Relaxed point defects in Nb3Ge (Pm-3n)

Each is one defect in a periodic cell, named by the atoms that it adds and removes. Nearby atoms may have rearranged, and its site needn't be the most stable one. Unless it was free, the lattice is the bulk crystal's, which may come from another functional.

One interstitial N atom (Ge4NNb12), relaxed in r2SCAN with the lattice free:
17
Lattice="-5.1654 -5.1971 -0.1003 -0.172 5.2685 -5.2371 5.0651 0 -5.065" pbc="T T T"
N 0.325 1.335 -8.39
Nb -1.467 0.129 -7.909
Ge 2.545 2.765 -7.673
Nb 1.177 -0.217 -7.58
Nb -0.157 2.54 -6.598
Nb -0.159 -2.633 -6.518
Nb -2.828 -1.249 -5.312
Ge -0.221 0.094 -5.204
Nb 2.484 -1.35 -5.065
Nb -2.947 1.335 -5.118
Nb 2.419 1.299 -5.147
Nb -0.314 -2.382 -4.005
Nb -0.093 2.623 -3.926
Nb -1.376 0.034 -2.669
Ge -2.69 -2.693 -2.607
Nb 1.198 -0.025 -2.635
Ge -0.121 -0.167 -0.208

Cu in place of one Nb atom (CuGe16Nb47), relaxed in r2SCAN:
64
Lattice="10.2939 0 0 0 10.2939 0 0 0 10.2939" pbc="T T T"
Nb 2.558 1.276 0.01
Nb 7.712 1.281 0.018
Nb 2.581 3.834 0.015
Nb 7.741 3.852 0.01
Ge 0.008 5.147 0.006
Nb 7.741 6.442 0.01
Nb 2.581 6.46 0.015
Nb 2.558 9.018 0.01
Nb 7.712 9.013 0.018
Nb 0.015 2.563 1.297
Nb 5.155 2.556 1.293
Nb 0.015 7.731 1.297
Nb 5.155 7.738 1.293
Cu 1.287 0 2.573
Nb 3.863 0 2.573
Nb 6.434 0 2.573
Nb 9.004 0 2.573
Ge 2.617 2.61 2.573
Ge 7.733 2.579 2.573
Nb 1.326 5.147 2.573
Nb 3.873 5.147 2.573
Nb 6.451 5.147 2.573
Nb 9.021 5.147 2.573
Ge 2.617 7.684 2.573
Ge 7.733 7.715 2.573
Nb 0.015 2.563 3.85
Nb 0.015 7.731 3.85
Nb 5.155 2.556 3.854
Nb 5.155 7.738 3.854
Nb 2.558 1.276 5.137
Nb 7.712 1.281 5.129
Nb 2.581 3.834 5.132
Nb 7.741 3.852 5.137
Ge 0.008 5.147 5.141
Ge 5.156 5.147 5.15
Nb 7.741 6.442 5.137
Nb 2.581 6.46 5.132
Nb 2.558 9.018 5.137
Nb 7.712 9.013 5.129
Ge 5.134 0 5.152
Ge 10.25 0 5.183
Nb 5.126 2.563 6.425
Nb 10.287 2.559 6.407
Nb 5.126 7.731 6.425
Nb 10.287 7.735 6.407
Nb 1.247 0 7.72
Nb 3.846 0 7.72
Nb 6.416 0 7.72
Nb 8.994 0 7.72
Ge 2.566 2.568 7.72
Ge 7.712 2.576 7.72
Nb 1.287 5.147 7.72
Nb 3.851 5.147 7.72
Nb 6.434 5.147 7.72
Nb 9.016 5.147 7.72
Ge 2.566 7.726 7.72
Ge 7.712 7.718 7.72
Nb 5.126 2.563 9.016
Nb 10.287 2.559 9.034
Nb 5.126 7.731 9.016
Nb 10.287 7.735 9.034
Ge 5.134 0 10.288
Ge 10.25 0 10.257
Ge 5.156 5.147 10.291

Cu in place of one Ge atom (CuGe15Nb48), relaxed in r2SCAN:
64
Lattice="10.2939 0 0 0 10.2939 0 0 0 10.2939" pbc="T T T"
Cu 0 0 0
Ge 5.147 0 0
Nb 2.59 1.269 0
Nb 7.704 1.269 0
Nb 2.553 3.843 0
Nb 7.741 3.843 0
Ge 0 5.147 0
Ge 5.147 5.147 0
Nb 2.553 6.451 0
Nb 7.741 6.451 0
Nb 2.59 9.025 0
Nb 7.704 9.025 0
Nb 0 2.59 1.269
Nb 5.147 2.571 1.287
Nb 0 7.704 1.269
Nb 5.147 7.723 1.287
Nb 1.269 0 2.59
Nb 3.843 0 2.553
Nb 6.451 0 2.553
Nb 9.025 0 2.59
Ge 2.58 2.58 2.58
Ge 7.714 2.58 2.58
Nb 1.287 5.147 2.571
Nb 3.852 5.147 2.568
Nb 6.442 5.147 2.568
Nb 9.007 5.147 2.571
Ge 2.58 7.714 2.58
Ge 7.714 7.714 2.58
Nb 0 2.553 3.843
Nb 0 7.741 3.843
Nb 5.147 2.568 3.852
Nb 5.147 7.726 3.852
Ge 0 0 5.147
Ge 5.147 0 5.147
Nb 2.571 1.287 5.147
Nb 7.723 1.287 5.147
Nb 2.568 3.852 5.147
Nb 7.726 3.852 5.147
Ge 0 5.147 5.147
Ge 5.147 5.147 5.147
Nb 2.568 6.442 5.147
Nb 7.726 6.442 5.147
Nb 2.571 9.007 5.147
Nb 7.723 9.007 5.147
Nb 5.147 2.568 6.442
Nb 5.147 7.726 6.442
Nb 0 2.553 6.451
Nb 0 7.741 6.451
Nb 1.269 0 7.704
Nb 3.843 0 7.741
Nb 6.451 0 7.741
Nb 9.025 0 7.704
Ge 2.58 2.58 7.714
Ge 7.714 2.58 7.714
Nb 1.287 5.147 7.723
Nb 3.852 5.147 7.726
Nb 6.442 5.147 7.726
Nb 9.007 5.147 7.723
Ge 2.58 7.714 7.714
Ge 7.714 7.714 7.714
Nb 0 2.59 9.025
Nb 5.147 2.571 9.007
Nb 0 7.704 9.025
Nb 5.147 7.723 9.007

P in place of one Nb atom (Ge16Nb47P), relaxed in r2SCAN:
64
Lattice="10.2939 0 0 0 10.2939 0 0 0 10.2939" pbc="T T T"
Ge 5.126 0 0.008
Nb 2.528 1.285 0.024
Nb 7.713 1.275 0.023
Nb 2.592 3.846 0.003
Nb 7.743 3.848 0.016
Ge 0.014 5.147 0.003
Ge 5.168 5.147 0.005
Nb 2.592 6.448 0.003
Nb 7.743 6.446 0.016
Nb 2.528 9.009 0.024
Nb 7.713 9.019 0.023
Nb 0.045 2.549 1.289
Nb 5.155 2.55 1.299
Nb 0.045 7.745 1.289
Nb 5.155 7.744 1.299
P 1.287 0 2.573
Nb 3.76 0 2.573
Nb 6.434 0 2.573
Nb 9.107 0 2.573
Ge 7.742 2.566 2.573
Ge 2.661 2.713 2.573
Nb 1.3 5.147 2.573
Nb 3.894 5.147 2.573
Nb 6.479 5.147 2.573
Nb 9.034 5.147 2.573
Ge 2.661 7.581 2.573
Ge 7.742 7.728 2.573
Nb 5.155 2.55 3.848
Nb 5.155 7.744 3.848
Nb 0.045 2.549 3.858
Nb 0.045 7.745 3.858
Ge 5.126 0 5.139
Nb 2.528 1.285 5.123
Nb 7.713 1.275 5.124
Nb 2.592 3.846 5.143
Nb 7.743 3.848 5.131
Ge 0.014 5.147 5.144
Ge 5.168 5.147 5.142
Nb 2.592 6.448 5.143
Nb 7.743 6.446 5.131
Nb 2.528 9.009 5.123
Nb 7.713 9.019 5.124
Ge 10.206 0 5.286
Nb 5.124 2.558 6.421
Nb 10.275 2.57 6.419
Nb 5.124 7.736 6.421
Nb 10.275 7.724 6.419
Nb 1.273 0 7.72
Nb 3.834 0 7.72
Nb 6.388 0 7.72
Nb 8.973 0 7.72
Ge 2.56 2.57 7.72
Ge 7.699 2.569 7.72
Nb 1.287 5.147 7.72
Nb 3.861 5.147 7.72
Nb 6.434 5.147 7.72
Nb 9.007 5.147 7.72
Ge 2.56 7.724 7.72
Ge 7.699 7.725 7.72
Nb 5.124 2.558 9.019
Nb 10.275 2.57 9.022
Nb 5.124 7.736 9.019
Nb 10.275 7.724 9.022
Ge 10.206 0 10.155

P in place of one Ge atom (Ge15Nb48P), relaxed in r2SCAN:
64
Lattice="10.2939 0 0 0 10.2939 0 0 0 10.2939" pbc="T T T"
P 0 0 0
Ge 5.147 0 0
Nb 2.529 1.27 0
Nb 7.765 1.27 0
Nb 2.577 3.867 0
Nb 7.716 3.867 0
Ge 0 5.147 0
Ge 5.147 5.147 0
Nb 2.577 6.427 0
Nb 7.716 6.427 0
Nb 2.529 9.024 0
Nb 7.765 9.024 0
Nb 0 2.529 1.27
Nb 5.147 2.567 1.28
Nb 5.147 7.727 1.28
Nb 0 7.765 1.27
Nb 1.27 0 2.529
Nb 9.024 0 2.529
Nb 3.867 0 2.577
Nb 6.427 0 2.577
Ge 2.575 2.575 2.575
Ge 7.719 2.575 2.575
Nb 1.28 5.147 2.567
Nb 3.858 5.147 2.571
Nb 6.436 5.147 2.571
Nb 9.014 5.147 2.567
Ge 2.575 7.719 2.575
Ge 7.719 7.719 2.575
Nb 0 2.577 3.867
Nb 5.147 2.571 3.858
Nb 0 7.716 3.867
Nb 5.147 7.723 3.858
Ge 0 0 5.147
Ge 5.147 0 5.147
Nb 2.567 1.28 5.147
Nb 7.727 1.28 5.147
Nb 2.571 3.858 5.147
Nb 7.723 3.858 5.147
Ge 0 5.147 5.147
Ge 5.147 5.147 5.147
Nb 2.571 6.436 5.147
Nb 7.723 6.436 5.147
Nb 2.567 9.014 5.147
Nb 7.727 9.014 5.147
Nb 0 2.577 6.427
Nb 5.147 2.571 6.436
Nb 0 7.716 6.427
Nb 5.147 7.723 6.436
Nb 3.867 0 7.716
Nb 6.427 0 7.716
Ge 2.575 2.575 7.719
Ge 7.719 2.575 7.719
Nb 1.28 5.147 7.727
Nb 3.858 5.147 7.723
Nb 6.436 5.147 7.723
Nb 9.014 5.147 7.727
Ge 2.575 7.719 7.719
Ge 7.719 7.719 7.719
Nb 1.27 0 7.765
Nb 9.024 0 7.765
Nb 0 2.529 9.024
Nb 5.147 2.567 9.014
Nb 5.147 7.727 9.014
Nb 0 7.765 9.024

Fe in place of one Nb atom (FeGe16Nb47, net moment 1.1 μB), relaxed in r2SCAN:
64
Lattice="10.2939 0 0 0 10.2939 0 0 0 10.2939" pbc="T T T"
Ge 5.135 0 0.005
Nb 2.551 1.281 0.02
Nb 7.72 1.28 0.016
Nb 2.579 3.839 0.012
Nb 7.733 3.853 0.009
Ge 0.004 5.147 0.004
Nb 7.733 6.441 0.009
Nb 2.579 6.455 0.012
Nb 2.551 9.013 0.02
Nb 7.72 9.014 0.016
Nb 0.023 2.554 1.292
Nb 5.147 2.558 1.294
Nb 0.023 7.74 1.292
Nb 5.147 7.736 1.294
Fe 1.287 0 2.573
Nb 3.818 0 2.573
Nb 6.434 0 2.573
Nb 9.049 0 2.573
Ge 2.601 2.584 2.573
Ge 7.733 2.568 2.573
Nb 1.315 5.147 2.573
Nb 3.865 5.147 2.573
Nb 6.449 5.147 2.573
Nb 9.018 5.147 2.573
Ge 2.601 7.71 2.573
Ge 7.733 7.726 2.573
Nb 0.023 2.554 3.855
Nb 5.147 2.558 3.853
Nb 0.023 7.74 3.855
Nb 5.147 7.736 3.853
Ge 5.135 0 5.142
Nb 2.551 1.281 5.127
Nb 7.72 1.28 5.131
Nb 2.579 3.839 5.134
Nb 7.733 3.853 5.138
Ge 0.004 5.147 5.143
Ge 5.153 5.147 5.15
Nb 7.733 6.441 5.138
Nb 2.579 6.455 5.134
Nb 2.551 9.013 5.127
Nb 7.72 9.014 5.131
Ge 10.267 0 5.158
Nb 5.134 2.565 6.427
Nb 10.288 2.561 6.413
Nb 5.134 7.729 6.427
Nb 10.288 7.733 6.413
Nb 1.258 0 7.72
Nb 3.85 0 7.72
Nb 6.419 0 7.72
Nb 9.003 0 7.72
Ge 2.57 2.57 7.72
Ge 7.714 2.576 7.72
Nb 1.287 5.147 7.72
Nb 3.854 5.147 7.72
Nb 6.434 5.147 7.72
Nb 9.014 5.147 7.72
Ge 2.57 7.724 7.72
Ge 7.714 7.718 7.72
Nb 5.134 2.565 9.014
Nb 10.288 2.561 9.028
Nb 5.134 7.729 9.014
Nb 10.288 7.733 9.028
Ge 10.267 0 10.283
Ge 5.153 5.147 10.291

Fe in place of one Ge atom (FeGe15Nb48, net moment 1.8 μB), relaxed in r2SCAN:
64
Lattice="10.2939 0 0 0 10.2939 0 0 0 10.2939" pbc="T T T"
Fe 0 0 0
Ge 5.147 0 0
Nb 2.571 1.257 0
Nb 7.723 1.257 0
Nb 2.546 3.847 0
Nb 7.748 3.847 0
Ge 0 5.147 0
Ge 5.147 5.147 0
Nb 2.546 6.447 0
Nb 7.748 6.447 0
Nb 2.571 9.037 0
Nb 7.723 9.037 0
Nb 0 2.571 1.257
Nb 5.147 2.572 1.285
Nb 0 7.723 1.257
Nb 5.147 7.722 1.285
Nb 3.847 0 2.546
Nb 6.447 0 2.546
Nb 1.257 0 2.571
Nb 9.037 0 2.571
Ge 2.581 2.581 2.581
Ge 7.713 2.581 2.581
Nb 1.285 5.147 2.572
Nb 3.845 5.147 2.567
Nb 6.448 5.147 2.567
Nb 9.009 5.147 2.572
Ge 2.581 7.713 2.581
Ge 7.713 7.713 2.581
Nb 0 2.546 3.847
Nb 5.147 2.567 3.845
Nb 0 7.748 3.847
Nb 5.147 7.727 3.845
Ge 0 0 5.147
Ge 5.147 0 5.147
Nb 2.572 1.285 5.147
Nb 7.722 1.285 5.147
Nb 2.567 3.845 5.147
Nb 7.727 3.845 5.147
Ge 0 5.147 5.147
Ge 5.147 5.147 5.147
Nb 2.567 6.448 5.147
Nb 7.727 6.448 5.147
Nb 2.572 9.009 5.147
Nb 7.722 9.009 5.147
Nb 0 2.546 6.447
Nb 5.147 2.567 6.448
Nb 0 7.748 6.447
Nb 5.147 7.727 6.448
Nb 1.257 0 7.723
Nb 3.847 0 7.748
Nb 6.447 0 7.748
Nb 9.037 0 7.723
Ge 2.581 2.581 7.713
Ge 7.713 2.581 7.713
Nb 1.285 5.147 7.722
Nb 3.845 5.147 7.727
Nb 6.448 5.147 7.727
Nb 9.009 5.147 7.722
Ge 2.581 7.713 7.713
Ge 7.713 7.713 7.713
Nb 0 2.571 9.037
Nb 5.147 2.572 9.009
Nb 0 7.723 9.037
Nb 5.147 7.722 9.009

Zn in place of one Nb atom (Ge16Nb47Zn), relaxed in r2SCAN:
64
Lattice="10.2939 0 0 0 10.2939 0 0 0 10.2939" pbc="T T T"
Nb 2.563 1.278 0.01
Nb 7.708 1.284 0.014
Nb 2.582 3.835 0.012
Nb 7.743 3.852 0.009
Ge 0.011 5.147 0.006
Ge 5.157 5.147 0
Nb 7.743 6.442 0.009
Nb 2.582 6.459 0.012
Nb 2.563 9.016 0.01
Nb 7.708 9.01 0.014
Nb 0.01 2.564 1.296
Nb 5.16 2.559 1.289
Nb 0.01 7.73 1.296
Nb 5.16 7.735 1.289
Zn 1.287 0 2.573
Nb 3.888 0 2.573
Nb 6.434 0 2.573
Nb 8.98 0 2.573
Ge 2.631 2.635 2.573
Ge 7.731 2.585 2.573
Nb 1.32 5.147 2.573
Nb 3.876 5.147 2.573
Nb 6.453 5.147 2.573
Nb 9.029 5.147 2.573
Ge 2.631 7.659 2.573
Ge 7.731 7.708 2.573
Nb 0.01 2.564 3.851
Nb 5.16 2.559 3.858
Nb 0.01 7.73 3.851
Nb 5.16 7.735 3.858
Nb 2.563 1.278 5.137
Nb 7.708 1.284 5.133
Nb 2.582 3.835 5.135
Nb 7.743 3.852 5.137
Ge 0.011 5.147 5.141
Ge 5.157 5.147 5.147
Nb 7.743 6.442 5.137
Nb 2.582 6.459 5.135
Nb 2.563 9.016 5.137
Nb 7.708 9.01 5.133
Ge 5.136 0 5.159
Ge 10.236 0 5.209
Nb 5.125 2.564 6.426
Nb 10.285 2.562 6.408
Nb 5.125 7.73 6.426
Nb 10.285 7.732 6.408
Nb 1.253 0 7.72
Nb 3.839 0 7.72
Nb 6.414 0 7.72
Nb 8.991 0 7.72
Ge 2.562 2.568 7.72
Ge 7.71 2.574 7.72
Nb 1.287 5.147 7.72
Nb 3.852 5.147 7.72
Nb 6.434 5.147 7.72
Nb 9.016 5.147 7.72
Ge 2.562 7.726 7.72
Ge 7.71 7.72 7.72
Nb 5.125 2.564 9.015
Nb 10.285 2.562 9.033
Nb 5.125 7.73 9.015
Nb 10.285 7.732 9.033
Ge 10.236 0 10.232
Ge 5.136 0 10.282

Zn in place of one Ge atom (Ge15Nb48Zn), relaxed in r2SCAN:
64
Lattice="10.2939 0 0 0 10.2939 0 0 0 10.2939" pbc="T T T"
Zn 0 0 0
Ge 5.147 0 0
Nb 2.596 1.286 0
Nb 7.698 1.286 0
Nb 2.565 3.849 0
Nb 7.728 3.849 0
Ge 0 5.147 0
Ge 5.147 5.147 0
Nb 2.565 6.445 0
Nb 7.728 6.445 0
Nb 2.596 9.008 0
Nb 7.698 9.008 0
Nb 0 2.596 1.286
Nb 5.147 2.576 1.287
Nb 0 7.698 1.286
Nb 5.147 7.718 1.287
Nb 1.286 0 2.596
Nb 3.849 0 2.565
Nb 6.445 0 2.565
Nb 9.008 0 2.596
Ge 2.576 2.576 2.576
Ge 7.718 2.576 2.576
Nb 1.287 5.147 2.576
Nb 3.857 5.147 2.572
Nb 6.437 5.147 2.572
Nb 9.007 5.147 2.576
Ge 2.576 7.718 2.576
Ge 7.718 7.718 2.576
Nb 0 2.565 3.849
Nb 0 7.728 3.849
Nb 5.147 2.572 3.857
Nb 5.147 7.722 3.857
Ge 0 0 5.147
Ge 5.147 0 5.147
Nb 2.576 1.287 5.147
Nb 7.718 1.287 5.147
Nb 2.572 3.857 5.147
Nb 7.722 3.857 5.147
Ge 0 5.147 5.147
Ge 5.147 5.147 5.147
Nb 2.572 6.437 5.147
Nb 7.722 6.437 5.147
Nb 2.576 9.007 5.147
Nb 7.718 9.007 5.147
Nb 0 2.565 6.445
Nb 5.147 2.572 6.437
Nb 0 7.728 6.445
Nb 5.147 7.722 6.437
Nb 1.286 0 7.698
Nb 3.849 0 7.728
Nb 6.445 0 7.728
Nb 9.008 0 7.698
Ge 2.576 2.576 7.718
Ge 7.718 2.576 7.718
Nb 1.287 5.147 7.718
Nb 3.857 5.147 7.722
Nb 6.437 5.147 7.722
Nb 9.007 5.147 7.718
Ge 2.576 7.718 7.718
Ge 7.718 7.718 7.718
Nb 0 2.596 9.008
Nb 5.147 2.576 9.007
Nb 0 7.698 9.008
Nb 5.147 7.718 9.007

Sc in place of one Nb atom (Ge16Nb47Sc), relaxed in r2SCAN:
64
Lattice="10.2939 0 0 0 10.2939 0 0 0 10.2939" pbc="T T T"
Nb 2.571 3.856 0.005
Ge 5.144 5.147 0.001
Nb 2.571 6.438 0.005
Nb 5.159 2.579 1.278
Nb 10.258 2.594 1.294
Nb 5.159 7.715 1.278
Nb 10.258 7.7 1.294
Sc 1.287 0 2.573
Nb 3.96 0 2.573
Nb 6.434 0 2.573
Nb 8.908 0 2.573
Ge 2.585 2.59 2.573
Ge 7.708 2.598 2.573
Nb 1.29 5.147 2.573
Nb 3.854 5.147 2.573
Nb 6.421 5.147 2.573
Nb 9.004 5.147 2.573
Ge 2.585 7.704 2.573
Ge 7.708 7.696 2.573
Nb 5.159 2.579 3.869
Nb 10.258 2.594 3.853
Nb 5.159 7.715 3.869
Nb 10.258 7.7 3.853
Nb 2.571 3.856 5.141
Nb 7.725 3.86 5.148
Ge 0.006 5.147 5.149
Ge 5.144 5.147 5.146
Nb 2.571 6.438 5.141
Nb 7.725 6.434 5.148
Ge 5.16 0 5.171
Ge 10.283 0 5.164
Nb 2.609 1.279 5.167
Nb 7.709 1.296 5.153
Nb 2.609 9.015 5.167
Nb 7.709 8.998 5.153
Nb 0.003 2.568 6.429
Nb 5.142 2.575 6.434
Nb 0.003 7.726 6.429
Nb 5.142 7.719 6.434
Nb 1.283 0 7.72
Nb 3.863 0 7.72
Nb 6.446 0 7.72
Nb 9.013 0 7.72
Ge 2.568 2.576 7.72
Ge 7.724 2.572 7.72
Nb 1.287 5.147 7.72
Nb 3.855 5.147 7.72
Nb 6.434 5.147 7.72
Nb 9.013 5.147 7.72
Ge 2.568 7.718 7.72
Ge 7.724 7.722 7.72
Nb 0.003 2.568 9.012
Nb 5.142 2.575 9.007
Nb 0.003 7.726 9.012
Nb 5.142 7.719 9.007
Ge 5.16 0 10.269
Ge 10.283 0 10.277
Nb 2.609 1.279 10.274
Nb 7.709 1.296 10.288
Nb 7.725 3.86 10.293
Ge 0.006 5.147 10.292
Nb 7.725 6.434 10.293
Nb 2.609 9.015 10.274
Nb 7.709 8.998 10.288

Sc in place of one Ge atom (Ge15Nb48Sc), relaxed in r2SCAN:
64
Lattice="10.2939 0 0 0 10.2939 0 0 0 10.2939" pbc="T T T"
Sc 0 0 0
Ge 5.147 0 0
Nb 2.643 1.287 0
Nb 7.65 1.287 0
Nb 2.558 3.867 0
Nb 7.736 3.867 0
Ge 0 5.147 0
Ge 5.147 5.147 0
Nb 2.558 6.427 0
Nb 7.736 6.427 0
Nb 2.643 9.006 0
Nb 7.65 9.006 0
Nb 0 2.643 1.287
Nb 5.147 2.571 1.275
Nb 0 7.65 1.287
Nb 5.147 7.723 1.275
Nb 1.287 0 2.643
Nb 3.867 0 2.558
Nb 6.427 0 2.558
Nb 9.006 0 2.643
Ge 2.581 2.581 2.581
Ge 7.713 2.581 2.581
Nb 1.275 5.147 2.571
Nb 3.868 5.147 2.575
Nb 6.426 5.147 2.575
Nb 9.019 5.147 2.571
Ge 2.581 7.713 2.581
Ge 7.713 7.713 2.581
Nb 0 2.558 3.867
Nb 5.147 2.575 3.868
Nb 0 7.736 3.867
Nb 5.147 7.719 3.868
Ge 0 0 5.147
Ge 5.147 0 5.147
Nb 2.571 1.275 5.147
Nb 7.723 1.275 5.147
Nb 2.575 3.868 5.147
Nb 7.719 3.868 5.147
Ge 0 5.147 5.147
Ge 5.147 5.147 5.147
Nb 2.575 6.426 5.147
Nb 7.719 6.426 5.147
Nb 2.571 9.019 5.147
Nb 7.723 9.019 5.147
Nb 0 2.558 6.427
Nb 5.147 2.575 6.426
Nb 0 7.736 6.427
Nb 5.147 7.719 6.426
Nb 1.287 0 7.65
Nb 3.867 0 7.736
Nb 6.427 0 7.736
Nb 9.006 0 7.65
Ge 2.581 2.581 7.713
Ge 7.713 2.581 7.713
Nb 1.275 5.147 7.723
Nb 3.868 5.147 7.719
Nb 6.426 5.147 7.719
Nb 9.019 5.147 7.723
Ge 2.581 7.713 7.713
Ge 7.713 7.713 7.713
Nb 0 2.643 9.006
Nb 5.147 2.571 9.019
Nb 0 7.65 9.006
Nb 5.147 7.723 9.019

Bi in place of one Nb atom (BiGe16Nb47), relaxed in r2SCAN:
64
Lattice="10.2939 0 0 0 10.2939 0 0 0 10.2939" pbc="T T T"
Nb 7.708 1.295 0.009
Nb 2.587 3.841 -0.001
Nb 7.742 3.85 0.004
Ge 0.017 5.147 0.001
Ge 5.162 5.147 0.007
Nb 7.742 6.444 0.004
Nb 2.587 6.453 -0.001
Nb 7.708 8.999 0.009
Nb 0.003 2.597 1.278
Nb 5.159 2.564 1.279
Nb 0.003 7.697 1.278
Nb 5.159 7.729 1.279
Bi 1.287 0 2.573
Nb 3.994 0 2.573
Nb 6.434 0 2.573
Nb 8.874 0 2.573
Ge 7.728 2.604 2.573
Ge 2.672 2.749 2.573
Nb 1.291 5.147 2.573
Nb 3.904 5.147 2.573
Nb 6.46 5.147 2.573
Nb 9.033 5.147 2.573
Ge 2.672 7.545 2.573
Ge 7.728 7.69 2.573
Nb 0.003 2.597 3.869
Nb 5.159 2.564 3.868
Nb 0.003 7.697 3.869
Nb 5.159 7.729 3.868
Nb 7.708 1.295 5.138
Nb 2.587 3.841 5.148
Nb 7.742 3.85 5.143
Ge 0.017 5.147 5.146
Ge 5.162 5.147 5.14
Nb 7.742 6.444 5.143
Nb 2.587 6.453 5.148
Nb 7.708 8.999 5.138
Ge 5.139 0 5.177
Nb 2.57 1.296 5.17
Nb 2.57 8.998 5.17
Ge 10.196 0 5.322
Nb 5.125 2.569 6.423
Nb 10.281 2.574 6.414
Nb 5.125 7.725 6.423
Nb 10.281 7.719 6.414
Nb 1.283 0 7.72
Nb 3.834 0 7.72
Nb 6.407 0 7.72
Nb 8.964 0 7.72
Ge 2.556 2.572 7.72
Ge 7.705 2.567 7.72
Nb 1.287 5.147 7.72
Nb 3.859 5.147 7.72
Nb 6.434 5.147 7.72
Nb 9.009 5.147 7.72
Ge 2.556 7.722 7.72
Ge 7.705 7.727 7.72
Nb 5.125 2.569 9.018
Nb 10.281 2.574 9.026
Nb 5.125 7.725 9.018
Nb 10.281 7.719 9.026
Ge 10.196 0 10.119
Ge 5.139 0 10.264
Nb 2.57 1.296 10.271
Nb 2.57 8.998 10.271

Bi in place of one Ge atom (BiGe15Nb48), relaxed in r2SCAN:
64
Lattice="10.2939 0 0 0 10.2939 0 0 0 10.2939" pbc="T T T"
Bi 0 0 0
Ge 5.147 0 0
Nb 2.659 1.319 0
Nb 7.635 1.319 0
Nb 2.571 3.861 0
Nb 7.723 3.861 0
Ge 0 5.147 0
Ge 5.147 5.147 0
Nb 2.571 6.432 0
Nb 7.723 6.432 0
Nb 2.659 8.975 0
Nb 7.635 8.975 0
Nb 5.147 2.583 1.281
Nb 0 2.659 1.319
Nb 0 7.635 1.319
Nb 5.147 7.711 1.281
Nb 3.861 0 2.571
Nb 6.432 0 2.571
Ge 2.574 2.574 2.574
Ge 7.72 2.574 2.574
Nb 1.281 5.147 2.583
Nb 3.875 5.147 2.58
Nb 6.419 5.147 2.58
Nb 9.013 5.147 2.583
Ge 2.574 7.72 2.574
Ge 7.72 7.72 2.574
Nb 1.319 0 2.659
Nb 8.975 0 2.659
Nb 0 2.571 3.861
Nb 5.147 2.58 3.875
Nb 0 7.723 3.861
Nb 5.147 7.714 3.875
Ge 0 0 5.147
Ge 5.147 0 5.147
Nb 2.583 1.281 5.147
Nb 7.711 1.281 5.147
Nb 2.58 3.875 5.147
Nb 7.714 3.875 5.147
Ge 0 5.147 5.147
Ge 5.147 5.147 5.147
Nb 2.58 6.419 5.147
Nb 7.714 6.419 5.147
Nb 2.583 9.013 5.147
Nb 7.711 9.013 5.147
Nb 0 2.571 6.432
Nb 5.147 2.58 6.419
Nb 0 7.723 6.432
Nb 5.147 7.714 6.419
Nb 1.319 0 7.635
Nb 8.975 0 7.635
Nb 3.861 0 7.723
Nb 6.432 0 7.723
Ge 2.574 2.574 7.72
Ge 7.72 2.574 7.72
Nb 1.281 5.147 7.711
Nb 3.875 5.147 7.714
Nb 6.419 5.147 7.714
Nb 9.013 5.147 7.711
Ge 2.574 7.72 7.72
Ge 7.72 7.72 7.72
Nb 5.147 2.583 9.013
Nb 0 2.659 8.975
Nb 0 7.635 8.975
Nb 5.147 7.711 9.013

Ag in place of one Nb atom (AgGe16Nb47), relaxed in r2SCAN:
64
Lattice="10.2939 0 0 0 10.2939 0 0 0 10.2939" pbc="T T T"
Nb 7.708 1.288 0.012
Nb 2.58 3.831 0.013
Nb 7.742 3.852 0.006
Ge 0.008 5.147 0.007
Ge 5.155 5.147 -0.001
Nb 7.742 6.442 0.006
Nb 2.58 6.463 0.013
Nb 7.708 9.006 0.012
Nb 0.003 2.581 1.289
Nb 5.159 2.562 1.285
Nb 0.003 7.713 1.289
Nb 5.159 7.732 1.285
Ag 1.287 0 2.573
Nb 3.944 0 2.573
Nb 6.434 0 2.573
Nb 8.923 0 2.573
Ge 2.631 2.631 2.573
Ge 7.733 2.593 2.573
Nb 1.323 5.147 2.573
Nb 3.88 5.147 2.573
Nb 6.445 5.147 2.573
Nb 9.019 5.147 2.573
Ge 2.631 7.663 2.573
Ge 7.733 7.701 2.573
Nb 0.003 2.581 3.858
Nb 5.159 2.562 3.862
Nb 0.003 7.713 3.858
Nb 5.159 7.732 3.862
Nb 7.708 1.288 5.135
Nb 2.58 3.831 5.134
Nb 7.742 3.852 5.141
Ge 0.008 5.147 5.14
Ge 5.155 5.147 5.148
Nb 7.742 6.442 5.141
Nb 2.58 6.463 5.134
Nb 7.708 9.006 5.135
Ge 5.134 0 5.166
Ge 10.236 0 5.204
Nb 2.571 1.285 5.154
Nb 2.571 9.009 5.154
Nb 5.126 2.568 6.426
Nb 10.288 2.561 6.405
Nb 5.126 7.726 6.426
Nb 10.288 7.733 6.405
Nb 1.25 0 7.72
Nb 3.849 0 7.72
Nb 6.423 0 7.72
Nb 8.987 0 7.72
Ge 2.566 2.567 7.72
Ge 7.713 2.574 7.72
Nb 1.287 5.147 7.72
Nb 3.851 5.147 7.72
Nb 6.434 5.147 7.72
Nb 9.016 5.147 7.72
Ge 2.566 7.727 7.72
Ge 7.713 7.72 7.72
Nb 5.126 2.568 9.015
Nb 10.288 2.561 9.036
Nb 5.126 7.726 9.015
Nb 10.288 7.733 9.036
Ge 10.236 0 10.237
Ge 5.134 0 10.275
Nb 2.571 1.285 10.286
Nb 2.571 9.009 10.286
